Relaxed structures from a DFT study of these cases:
- an O vacancy with added F near the interface of amorphous Al2O3 on β-Ga2O3(-201)
- an O vacancy near the interface of amorphous Al2O3 on β-Ga2O3(-201)

They can include metastable forms and reference structures, such as a clean host or a free molecule. Learned potentials proposed many of the starting structures, and made any amorphous part.

A periodic cell (Al48Ga60O161, charge +1, net moment 1 μB), relaxed in r2SCAN:
269
Lattice="10.5862 0 0 0.3246 10.5813 0 0 0 25.3893" pbc="T T T"
Al 0.463 9.932 0.032
Ga 5.973 8.677 0.128
Ga 3.68 6.656 0.217
Ga 7.832 0.139 0.424
Ga 9.881 2.254 0.35
Ga 1.691 4.234 0.443
O 3.378 4.854 0.829
O 5.448 6.94 0.794
O 7.604 9.074 1.047
O 0.985 2.672 1.095
O 0.398 5.513 1.082
O 4.765 9.947 1.11
O 9.593 0.466 1.186
O 3.882 1.908 1.241
O 6.208 4.014 1.162
O 8.388 6.131 1.171
O 6.653 1.427 1.271
O 2.614 7.687 1.293
O 10.488 8.489 1.32
O 1.85 10.426 1.321
O 8.819 3.381 1.421
Ga 6.46 5.88 2.022
Ga 4.343 3.757 2.084
Ga 2.08 1.598 2.232
Ga 1.04 7.181 2.245
Ga 8.692 8.021 2.191
Ga 3.217 9.273 2.166
Ga 5.074 0.786 2.416
Ga 7.274 2.892 2.48
Ga 9.385 4.941 2.481
Ga 10.844 10.108 2.633
O 4.943 5.303 3.135
O 2.769 3.204 3.173
O 7.125 7.356 3.168
O 3.321 0.383 3.302
O 5.508 2.521 3.335
O 9.895 6.711 3.269
O 7.668 4.633 3.363
O 2.07 6.032 3.439
O 4.287 8.191 3.431
O 1.492 8.829 3.415
O 0.631 1.071 3.499
O 9.263 9.442 3.471
O 6.453 10.257 3.526
O 8.322 1.766 3.616
O 10.519 3.929 3.587
Ga 3.786 6.494 3.947
Ga 5.99 8.533 4.017
Ga 1.662 4.354 4.066
Ga 7.796 0.098 4.161
Ga 10.01 2.26 4.152
Ga 9.755 6.885 5.133
Ga 3.195 0.528 5.151
Ga 5.379 2.651 5.184
Ga 7.558 4.772 5.205
Ga 1.385 8.959 5.249
O 4.89 0.97 5.738
O 7.067 3.092 5.773
O 9.257 5.215 5.75
O 0.843 7.29 5.763
O 3.064 9.447 5.774
O 4.226 3.845 5.941
O 1.49 4.493 5.936
O 6.412 5.975 5.94
O 3.666 6.615 5.864
O 5.867 8.722 5.91
O 7.687 0.264 6.01
O 2.057 1.719 5.961
O 9.864 2.39 6.007
O 8.614 8.058 5.965
O 10.797 10.167 5.999
Ga 4.851 5.398 6.921
Ga 1.904 6.236 6.95
Ga 4.106 8.361 6.94
Ga 0.507 1.139 6.984
Ga 8.106 2.028 7.015
Ga 2.671 3.261 6.955
Ga 10.286 4.143 6.986
Ga 7.056 7.493 6.957
Ga 9.237 9.59 6.99
Ga 6.258 10.487 6.975
O 9.313 0.777 8.022
O 6.547 1.45 8.033
O 0.912 2.901 7.991
O 8.734 3.561 8.046
O 3.11 5.029 7.978
O 0.359 5.653 8.02
O 5.286 7.138 7.972
O 2.541 7.776 7.972
O 7.467 9.239 8.008
O 4.732 9.894 8.01
O 1.539 0.074 8.235
O 3.698 2.201 8.2
O 5.89 4.354 8.2
O 8.084 6.434 8.231
O 10.266 8.536 8.25
Ga 5.38 2.68 8.719
Ga 3.241 0.512 8.757
Ga 7.577 4.769 8.799
Ga 9.787 6.846 8.786
Ga 1.392 8.96 8.765
Ga 0.779 3.05 9.839
Ga 2.976 5.169 9.836
Ga 5.178 7.273 9.828
Ga 9.219 0.888 9.867
Ga 7.379 9.354 9.859
O 0.316 1.363 10.42
O 2.474 3.49 10.394
O 4.664 5.614 10.425
O 6.869 7.687 10.432
O 9.046 9.81 10.471
O 3.159 0.653 10.629
O 5.258 2.821 10.596
O 4.037 8.46 10.638
O 1.279 9.094 10.635
O 10.205 4.222 10.65
O 7.464 4.868 10.677
O 1.832 6.347 10.668
O 9.674 6.979 10.662
O 6.282 10.569 10.725
O 8.055 2.025 10.753
Ga 1.374 0.281 11.618
Ga 6.383 1.647 11.563
Ga 3.499 2.443 11.641
Ga 8.672 3.653 11.689
Ga 5.68 4.576 11.693
Ga 0.271 5.755 11.684
Ga 7.898 6.624 11.697
Ga 2.479 7.873 11.663
Ga 10.127 8.706 11.652
Ga 4.663 9.99 11.652
O 1.992 1.81 12.639
O 4.126 3.97 12.647
O 10.71 10.273 12.622
O 4.778 1.195 12.702
O 6.912 3.265 12.726
O 6.334 6.077 12.706
O 8.555 8.179 12.661
O 2.889 9.623 12.669
O 9.114 5.413 12.77
O 0.7 7.532 12.789
O 9.688 2.535 12.86
O 1.297 4.666 12.854
O 5.744 8.944 12.856
O 3.485 6.857 12.951
Ga 9.193 0.835 13.351
Ga 0.808 2.987 13.397
Ga 7.444 9.36 13.445
Ga 2.965 5.161 13.458
Ga 5.182 7.296 13.473
Al 2.784 9.739 14.443
Al 4.676 1.205 14.519
Al 6.9 3.371 14.539
Al 9.142 5.51 14.597
Al 0.568 7.645 14.611
O 6.343 1.71 14.915
O 4.447 10.151 14.921
O 1.286 0.262 15.133
O 8.556 3.885 15.052
O 0.193 5.976 15.111
O 9.053 0.953 15.169
O 0.738 2.927 15.223
O 5.678 4.515 15.204
O 2.165 8.244 15.167
O 3.54 2.309 15.349
O 2.888 5.054 15.264
O 8.012 6.69 15.31
O 5.341 7.377 15.317
O 7.271 9.515 15.258
O 9.982 8.755 15.405
Al 6.438 6.066 15.918
Al 1.857 1.723 16.008
Al 7.301 0.685 16.137
Al 4.064 3.899 16.102
Al 9.643 2.769 16.222
Al 5.548 9.061 16.173
Al 10.497 10.355 16.182
Al 1.364 5.162 16.451
Al 8.467 8.29 16.453
O 5.623 0.159 17.03
O 7.952 2.293 17.012
Al 2.336 8.32 16.982
O 0.084 1.384 17.113
O 10.478 4.186 17.19
O 1.5 6.788 17.343
O 6.751 8.108 17.34
O 3.947 9.065 17.254
O 8.714 10.216 17.252
O 2.651 4.169 17.424
O 6.933 5.255 17.394
O 1.037 9.478 17.448
O 2.591 1.05 17.546
O 5.095 3.511 17.66
O 9.31 7.184 17.711
Al 4.084 0.158 17.918
Al 6.972 3.401 18.089
Al 1.059 0.448 18.295
Al 8.214 5.931 18.374
Al 3.81 4.107 18.726
Al 0.331 7.406 18.707
Al 7.793 0.51 18.854
Al 10.22 4.093 18.928
O 8.465 4.237 18.98
Al 6.622 8.258 19.124
O 6.632 1.897 19.154
O 10.702 5.734 19.563
O 2.101 7.897 19.614
O 4.373 0.435 19.663
O 4.173 5.553 19.659
O 7.481 6.793 19.727
O 4.918 8.331 19.711
O 7.543 9.614 19.726
O 9.152 0.676 19.9
O 0.473 2.856 19.853
O 10.3 8.575 19.928
O 1.171 0.163 19.959
O 3.49 2.925 19.997
Al 3.604 7.165 20.12
Al 5.222 2.055 20.279
Al 1.945 3.054 20.825
Al 4.414 9.705 20.799
Al 10.534 1.262 20.918
Al 1.233 9.095 20.855
Al 9.061 9.585 20.888
O 5.819 3.708 20.962
Al 5.031 5.286 21.339
Al 0.328 5.807 21.315
Al 7.987 6.483 21.405
O 1.666 4.645 21.673
O 9.242 5.224 21.841
O 4.086 6.848 21.803
O 2.915 9.414 21.769
O 8.648 8.018 21.936
O 10.605 10.226 21.93
O 5.403 1.461 21.974
O 1.573 1.811 21.96
O 0.909 7.313 22.003
O 6.406 6.227 22.081
O 5.544 9.304 22.087
O 9.499 2.199 22.243
O 8.146 10.538 22.326
Al 6.161 0.055 22.753
Al 5.61 3.122 22.763
O 4.29 4.391 22.761
Al 5.482 7.629 22.832
Al 8.893 3.724 22.904
Al 9.261 0.637 23.225
Al 2.652 4.747 23.174
O 7.194 3.693 23.492
Al 3.102 9.398 23.562
Al 1.739 1.708 23.685
Al 0.98 7.36 23.738
Al 8.626 8.278 23.686
O 6.917 7.951 24
O 3.056 0.519 24.106
O 2.063 3.395 24.158
O 2.192 6.119 24.221
O 9.867 7.029 24.247
O 4.265 8.144 24.194
O 1.526 8.941 24.269
O 0.238 1.018 24.367
O 5.272 2.408 24.41
O 9.755 4.134 24.419
O 9.412 9.718 24.413
O 6.199 10.487 24.509
O 8.26 1.665 24.685
Al 4.489 0.963 25.148
Al 6.82 2.874 25.148
Al 9.583 5.648 25.305

A periodic cell (Al48Ga60O161, charge +2), relaxed in r2SCAN:
269
Lattice="10.5862 0 0 0.3246 10.5813 0 0 0 25.3893" pbc="T T T"
Al 0.452 9.932 0.035
Ga 5.964 8.68 0.135
Ga 3.674 6.655 0.219
Ga 7.825 0.14 0.428
Ga 9.877 2.251 0.356
Ga 1.685 4.231 0.45
O 3.375 4.853 0.818
O 5.443 6.941 0.789
O 7.601 9.072 1.042
O 0.982 2.667 1.093
O 0.392 5.511 1.079
O 4.76 9.948 1.106
O 9.587 0.465 1.185
O 3.881 1.906 1.24
O 6.206 4.012 1.158
O 8.383 6.131 1.17
O 6.65 1.429 1.265
O 2.608 7.689 1.287
O 10.484 8.488 1.315
O 1.846 10.425 1.317
O 8.819 3.38 1.418
Ga 6.46 5.88 2.014
Ga 4.344 3.756 2.077
Ga 2.08 1.595 2.231
Ga 1.038 7.18 2.24
Ga 8.691 8.02 2.19
Ga 3.213 9.271 2.163
Ga 5.075 0.785 2.413
Ga 7.275 2.891 2.478
Ga 9.386 4.94 2.479
Ga 10.844 10.107 2.633
O 4.946 5.3 3.124
O 2.772 3.203 3.162
O 7.126 7.352 3.162
O 3.325 0.379 3.299
O 5.514 2.516 3.333
O 9.899 6.709 3.264
O 7.673 4.627 3.362
O 2.072 6.032 3.431
O 4.29 8.191 3.426
O 1.496 8.827 3.409
O 0.634 1.068 3.496
O 9.265 9.438 3.47
O 6.457 10.256 3.523
O 8.324 1.764 3.614
O 10.521 3.928 3.584
Ga 3.791 6.491 3.932
Ga 5.994 8.531 4.008
Ga 10.014 2.257 4.144
Ga 1.666 4.352 4.052
Ga 7.8 0.096 4.158
Ga 3.217 0.516 5.147
Ga 9.772 6.877 5.127
Ga 5.404 2.635 5.181
Ga 7.578 4.758 5.202
Ga 1.403 8.951 5.24
O 4.91 0.958 5.746
O 7.087 3.081 5.783
O 9.275 5.208 5.75
O 0.861 7.283 5.762
O 3.082 9.437 5.772
O 4.253 3.829 5.937
O 1.511 4.483 5.924
O 6.434 5.964 5.934
O 3.686 6.603 5.852
O 5.887 8.712 5.904
O 7.706 0.255 6.011
O 2.079 1.708 5.953
O 9.883 2.378 6.003
O 8.635 8.049 5.966
O 10.818 10.158 5.998
Ga 2.696 3.248 6.936
Ga 4.874 5.385 6.904
Ga 1.933 6.22 6.929
Ga 7.078 7.482 6.947
Ga 4.133 8.347 6.922
Ga 0.53 1.128 6.972
Ga 8.133 2.014 7.018
Ga 10.312 4.129 6.969
Ga 9.256 9.585 6.984
Ga 6.284 10.473 6.977
O 9.34 0.766 8.028
O 6.573 1.435 8.043
O 0.942 2.892 7.976
O 8.768 3.545 8.047
O 3.137 5.016 7.964
O 0.392 5.631 8.013
O 5.309 7.124 7.961
O 2.578 7.755 7.965
O 7.492 9.228 8.014
O 4.761 9.872 8.011
O 1.57 0.068 8.227
O 3.716 2.196 8.2
O 5.91 4.35 8.201
O 8.103 6.419 8.224
O 10.291 8.528 8.235
Ga 3.276 0.498 8.74
Ga 5.401 2.673 8.697
Ga 9.814 6.834 8.738
Ga 1.421 8.947 8.72
Ga 7.606 4.748 8.782
Ga 0.819 3.039 9.815
Ga 3.004 5.166 9.812
Ga 5.212 7.258 9.808
Ga 9.263 0.868 9.879
Ga 7.423 9.334 9.868
O 0.366 1.354 10.403
O 2.503 3.495 10.398
O 4.683 5.609 10.43
O 6.901 7.664 10.419
O 9.094 9.786 10.466
O 3.218 0.638 10.618
O 5.29 2.809 10.588
O 1.86 6.353 10.638
O 9.707 6.955 10.621
O 1.333 9.078 10.595
O 10.251 4.177 10.681
O 7.498 4.832 10.667
O 4.12 8.44 10.691
O 8.106 2.002 10.773
O 6.338 10.541 10.759
Ga 1.469 0.265 11.522
Ga 6.424 1.635 11.541
Ga 3.546 2.427 11.608
Ga 0.299 5.762 11.634
Ga 7.936 6.56 11.605
Ga 2.503 7.876 11.624
Ga 10.162 8.696 11.618
Ga 8.734 3.577 11.723
Ga 5.717 4.554 11.664
Ga 4.769 9.954 11.711
O 2.035 1.826 12.627
O 4.166 3.953 12.647
O 8.617 8.101 12.609
O 2.955 9.621 12.646
O 10.82 10.232 12.558
O 4.814 1.17 12.695
O 6.954 3.236 12.718
O 9.136 5.362 12.73
O 6.346 6.061 12.696
O 1.344 4.759 12.848
O 0.702 7.548 12.787
O 9.822 2.496 12.936
O 3.435 6.863 12.959
O 5.845 8.863 12.971
Ga 0.917 3.1 13.356
Ga 5.12 7.25 13.428
Ga 3.021 5.154 13.454
Ga 10.053 0.86 13.755
Ga 7.472 8.55 13.863
Al 2.746 9.786 14.392
Al 4.659 1.218 14.5
Al 6.893 3.366 14.517
Al 9.121 5.531 14.525
Al 0.519 7.691 14.612
O 1.177 0.404 14.928
O 6.313 1.726 14.922
O 4.381 10.19 14.945
O 8.528 3.938 15.056
O 10.72 6.022 15.115
O 7.899 6.799 15.071
O 9.026 0.935 15.226
O 0.728 2.995 15.209
O 5.653 4.517 15.167
O 2.095 8.344 15.178
O 3.518 2.339 15.325
O 2.879 5.086 15.26
O 5.314 7.393 15.309
O 7.26 9.508 15.364
O 9.911 8.793 15.462
Al 6.399 6.058 15.848
Al 1.833 1.784 15.982
Al 7.242 0.729 16.142
Al 4.044 3.922 16.095
Al 9.608 2.84 16.24
Al 5.493 9.075 16.207
Al 1.335 5.189 16.444
Al 10.332 10.371 16.372
Al 8.414 8.426 16.639
O 5.592 0.185 17.036
O 7.92 2.326 16.997
Al 2.293 8.362 16.994
O 0.067 1.429 17.111
O 10.446 4.223 17.201
O 6.976 5.295 17.305
O 1.455 6.824 17.33
O 3.912 9.085 17.27
O 8.674 10.247 17.325
O 2.619 4.182 17.412
O 6.708 8.136 17.398
O 1.019 9.56 17.441
O 2.57 1.068 17.491
O 5.082 3.582 17.652
O 9.268 7.213 17.72
Al 4.056 0.183 17.923
Al 6.944 3.428 18.078
Al 1.061 0.524 18.309
Al 8.179 5.954 18.384
Al 3.776 4.143 18.723
Al 0.318 7.398 18.743
Al 7.728 0.542 18.935
Al 10.182 4.108 18.943
O 8.42 4.255 18.974
O 6.583 1.927 19.144
Al 6.566 8.264 19.183
O 10.663 5.745 19.574
O 2.058 7.907 19.602
O 4.332 0.459 19.662
O 4.135 5.582 19.659
O 7.439 6.794 19.741
O 4.863 8.356 19.726
O 0.452 2.864 19.84
O 7.502 9.625 19.756
O 9.126 0.699 19.909
O 10.268 8.596 19.917
O 1.153 0.183 19.959
O 3.454 2.943 19.976
Al 3.559 7.186 20.142
Al 5.177 2.087 20.287
Al 1.918 3.071 20.828
Al 4.379 9.736 20.815
Al 10.512 1.274 20.936
Al 1.201 9.111 20.865
Al 9.039 9.588 20.915
O 5.784 3.726 20.954
Al 4.996 5.301 21.348
Al 0.295 5.814 21.335
Al 7.956 6.484 21.425
O 1.639 4.656 21.673
O 9.212 5.225 21.841
O 4.052 6.857 21.813
O 2.883 9.421 21.769
O 8.627 8.021 21.941
O 10.584 10.23 21.927
O 5.38 1.472 21.966
O 1.553 1.821 21.957
O 0.883 7.328 21.997
O 6.372 6.238 22.087
O 5.52 9.318 22.087
O 9.482 2.205 22.242
O 8.128 10.553 22.323
Al 6.142 0.066 22.757
Al 5.588 3.132 22.769
O 4.261 4.392 22.757
Al 5.456 7.643 22.844
Al 8.873 3.724 22.914
Al 9.239 0.648 23.24
Al 2.626 4.753 23.181
O 7.174 3.696 23.488
Al 3.083 9.403 23.569
Al 1.724 1.713 23.687
Al 0.964 7.366 23.739
Al 8.609 8.277 23.7
O 6.898 7.958 23.997
O 3.042 0.524 24.1
O 2.043 3.399 24.156
O 2.174 6.128 24.216
O 9.852 7.028 24.243
O 4.246 8.152 24.195
O 1.507 8.948 24.265
O 0.224 1.02 24.363
O 5.257 2.409 24.407
O 9.743 4.138 24.414
O 9.397 9.721 24.409
O 6.187 10.492 24.507
O 8.252 1.667 24.679
Al 4.476 0.963 25.148
Al 6.806 2.87 25.148
Al 9.575 5.647 25.305

A periodic cell (Al48Ga60O161, charge +2), relaxed in HSE06:
269
Lattice="10.5862 0 0 0.3246 10.5813 0 0 0 25.3893" pbc="T T T"
Al 0.454 9.931 0.032
Ga 5.964 8.683 0.124
Ga 3.668 6.655 0.217
Ga 7.83 0.141 0.429
Ga 9.873 2.247 0.359
Ga 1.679 4.23 0.442
O 3.368 4.851 0.808
O 5.44 6.942 0.771
O 7.602 9.072 1.027
O 0.984 2.663 1.08
O 0.391 5.51 1.073
O 4.759 9.948 1.104
O 9.589 0.462 1.178
O 3.882 1.902 1.237
O 6.206 4.007 1.153
O 8.385 6.128 1.171
O 6.65 1.428 1.258
O 2.609 7.686 1.292
O 10.483 8.488 1.318
O 1.843 10.421 1.319
O 8.82 3.377 1.422
Ga 6.453 5.885 2.002
Ga 4.339 3.757 2.067
Ga 2.075 1.595 2.228
Ga 1.035 7.183 2.241
Ga 8.688 8.023 2.186
Ga 3.213 9.273 2.158
Ga 5.071 0.787 2.407
Ga 7.272 2.894 2.472
Ga 9.379 4.94 2.477
Ga 10.843 10.104 2.629
O 2.765 3.208 3.147
O 4.938 5.306 3.103
O 7.116 7.358 3.144
O 3.322 0.381 3.296
O 5.512 2.515 3.33
O 9.896 6.708 3.265
O 7.67 4.625 3.362
O 2.071 6.031 3.431
O 4.288 8.189 3.424
O 1.487 8.828 3.411
O 0.623 1.072 3.483
O 9.256 9.447 3.456
O 6.454 10.257 3.518
O 8.319 1.765 3.613
O 10.518 3.927 3.581
Ga 3.788 6.491 3.928
Ga 1.66 4.352 4.045
Ga 5.991 8.533 4.002
Ga 10.007 2.258 4.141
Ga 7.794 0.099 4.156
Ga 3.223 0.505 5.146
Ga 9.778 6.866 5.129
Ga 5.409 2.625 5.179
Ga 7.583 4.748 5.203
Ga 1.405 8.941 5.242
O 4.914 0.949 5.739
O 9.279 5.198 5.745
O 7.09 3.072 5.778
O 3.693 6.591 5.848
O 0.866 7.274 5.757
O 3.085 9.426 5.765
O 4.263 3.814 5.949
O 1.519 4.471 5.919
O 6.443 5.949 5.947
O 5.893 8.7 5.9
O 7.71 0.244 6.01
O 2.087 1.691 5.962
O 9.888 2.368 6.001
O 8.645 8.036 5.976
O 10.826 10.144 6.01
Ga 2.698 3.238 6.934
Ga 4.877 5.377 6.904
Ga 1.935 6.212 6.928
Ga 7.081 7.474 6.947
Ga 4.135 8.339 6.92
Ga 0.533 1.119 6.973
Ga 8.135 2.006 7.019
Ga 10.313 4.121 6.968
Ga 9.258 9.577 6.986
Ga 6.287 10.465 6.976
O 9.338 0.761 8.032
O 6.569 1.433 8.032
O 0.941 2.886 7.976
O 8.764 3.544 8.035
O 3.136 5.011 7.965
O 0.389 5.628 8.001
O 5.309 7.12 7.963
O 2.574 7.753 7.954
O 7.492 9.223 8.018
O 4.757 9.87 7.999
O 1.573 0.058 8.231
O 3.717 2.187 8.204
O 5.912 4.341 8.206
O 8.106 6.411 8.228
O 10.294 8.519 8.24
Ga 3.277 0.491 8.742
Ga 5.4 2.667 8.694
Ga 9.815 6.827 8.739
Ga 1.422 8.94 8.723
Ga 7.606 4.742 8.781
Ga 0.827 3.02 9.816
Ga 3.012 5.15 9.814
Ga 5.221 7.243 9.811
Ga 9.27 0.852 9.885
Ga 7.431 9.32 9.875
O 0.374 1.336 10.4
O 2.509 3.48 10.396
O 4.691 5.595 10.425
O 6.91 7.649 10.416
O 9.104 9.768 10.466
O 3.226 0.621 10.621
O 5.297 2.793 10.587
O 9.718 6.937 10.624
O 1.345 9.06 10.599
O 10.263 4.154 10.69
O 7.506 4.816 10.667
O 1.874 6.333 10.653
O 4.137 8.419 10.711
O 8.115 1.98 10.786
O 6.351 10.523 10.776
Ga 1.477 0.249 11.524
Ga 6.427 1.623 11.541
Ga 3.55 2.412 11.611
Ga 0.305 5.744 11.634
Ga 7.942 6.546 11.607
Ga 2.511 7.862 11.631
Ga 10.167 8.682 11.629
Ga 8.741 3.559 11.724
Ga 5.722 4.541 11.665
Ga 4.782 9.938 11.724
O 2.036 1.816 12.621
O 4.166 3.945 12.638
O 8.618 8.086 12.609
O 10.826 10.223 12.556
O 4.82 1.159 12.701
O 6.958 3.222 12.72
O 9.143 5.343 12.727
O 6.345 6.05 12.687
O 2.964 9.609 12.652
O 0.704 7.54 12.798
O 9.829 2.477 12.941
O 1.346 4.744 12.855
O 3.441 6.849 12.97
O 5.861 8.845 12.988
Ga 0.92 3.085 13.355
Ga 5.125 7.238 13.429
Ga 3.022 5.14 13.454
Ga 10.064 0.845 13.761
Ga 7.483 8.506 13.885
Al 2.752 9.773 14.395
Al 4.666 1.204 14.506
Al 6.902 3.349 14.518
Al 9.132 5.514 14.518
Al 0.519 7.683 14.622
O 1.183 0.389 14.926
O 6.321 1.711 14.922
O 4.385 10.179 14.948
O 7.899 6.772 15.043
O 8.536 3.924 15.054
O 10.722 6.013 15.12
O 9.034 0.916 15.228
O 0.73 2.967 15.206
O 5.66 4.497 15.169
O 2.094 8.338 15.184
O 3.526 2.324 15.335
O 2.88 5.063 15.259
O 5.334 7.379 15.31
O 7.275 9.489 15.374
O 9.913 8.784 15.477
Al 6.411 6.037 15.834
Al 1.837 1.764 15.979
Al 7.251 0.719 16.144
Al 4.045 3.91 16.104
Al 9.62 2.83 16.239
Al 5.506 9.062 16.21
Al 10.338 10.365 16.375
Al 1.348 5.185 16.451
Al 8.419 8.444 16.667
O 5.596 0.173 17.032
O 7.926 2.321 16.991
Al 2.294 8.359 16.997
O 0.073 1.417 17.11
O 10.464 4.209 17.2
O 6.983 5.294 17.297
O 1.456 6.823 17.333
O 3.917 9.074 17.267
O 8.679 10.25 17.334
O 2.638 4.193 17.418
O 6.718 8.136 17.41
O 1.022 9.555 17.444
O 2.572 1.052 17.488
O 5.09 3.587 17.659
O 9.268 7.217 17.728
Al 4.06 0.17 17.917
Al 6.952 3.426 18.069
Al 1.066 0.516 18.308
Al 8.174 5.959 18.381
Al 3.789 4.148 18.732
Al 0.322 7.395 18.748
Al 7.726 0.541 18.944
Al 10.183 4.11 18.939
O 8.424 4.259 18.959
O 6.587 1.929 19.14
Al 6.569 8.262 19.191
O 10.66 5.744 19.575
O 2.062 7.906 19.602
O 4.334 0.458 19.655
O 4.136 5.585 19.67
O 7.437 6.791 19.743
O 4.865 8.358 19.726
O 0.445 2.867 19.842
O 7.506 9.622 19.759
O 9.12 0.694 19.92
O 10.275 8.597 19.918
O 1.147 0.187 19.957
O 3.451 2.945 19.976
Al 3.562 7.189 20.15
Al 5.178 2.088 20.284
Al 1.913 3.071 20.825
Al 4.38 9.737 20.81
Al 10.508 1.274 20.939
Al 1.203 9.114 20.858
Al 9.045 9.588 20.917
O 5.776 3.725 20.956
Al 0.289 5.809 21.336
Al 4.994 5.301 21.353
Al 7.955 6.481 21.427
O 1.635 4.655 21.669
O 9.207 5.22 21.84
O 4.058 6.86 21.815
O 2.884 9.42 21.761
O 8.632 8.015 21.935
O 10.585 10.229 21.925
O 5.39 1.469 21.959
O 1.545 1.825 21.954
O 0.882 7.318 21.997
O 6.371 6.239 22.086
O 5.517 9.322 22.082
O 9.477 2.2 22.247
O 8.13 10.537 22.333
Al 6.142 0.064 22.756
Al 5.583 3.128 22.765
O 4.257 4.391 22.756
Al 5.456 7.649 22.838
Al 8.867 3.719 22.919
Al 9.241 0.645 23.241
Al 2.622 4.754 23.175
O 7.168 3.683 23.486
Al 3.084 9.404 23.562
Al 1.717 1.716 23.683
Al 0.962 7.366 23.736
Al 8.61 8.286 23.69
O 6.898 7.969 23.985
O 3.036 0.526 24.094
O 2.032 3.403 24.147
O 2.175 6.129 24.21
O 9.85 7.032 24.24
O 4.246 8.156 24.187
O 1.509 8.945 24.262
O 0.222 1.019 24.361
O 5.253 2.403 24.401
O 9.729 4.145 24.414
O 9.403 9.72 24.408
O 6.176 10.491 24.502
O 8.252 1.664 24.681
Al 4.471 0.96 25.144
Al 6.8 2.859 25.145
Al 9.574 5.651 25.304
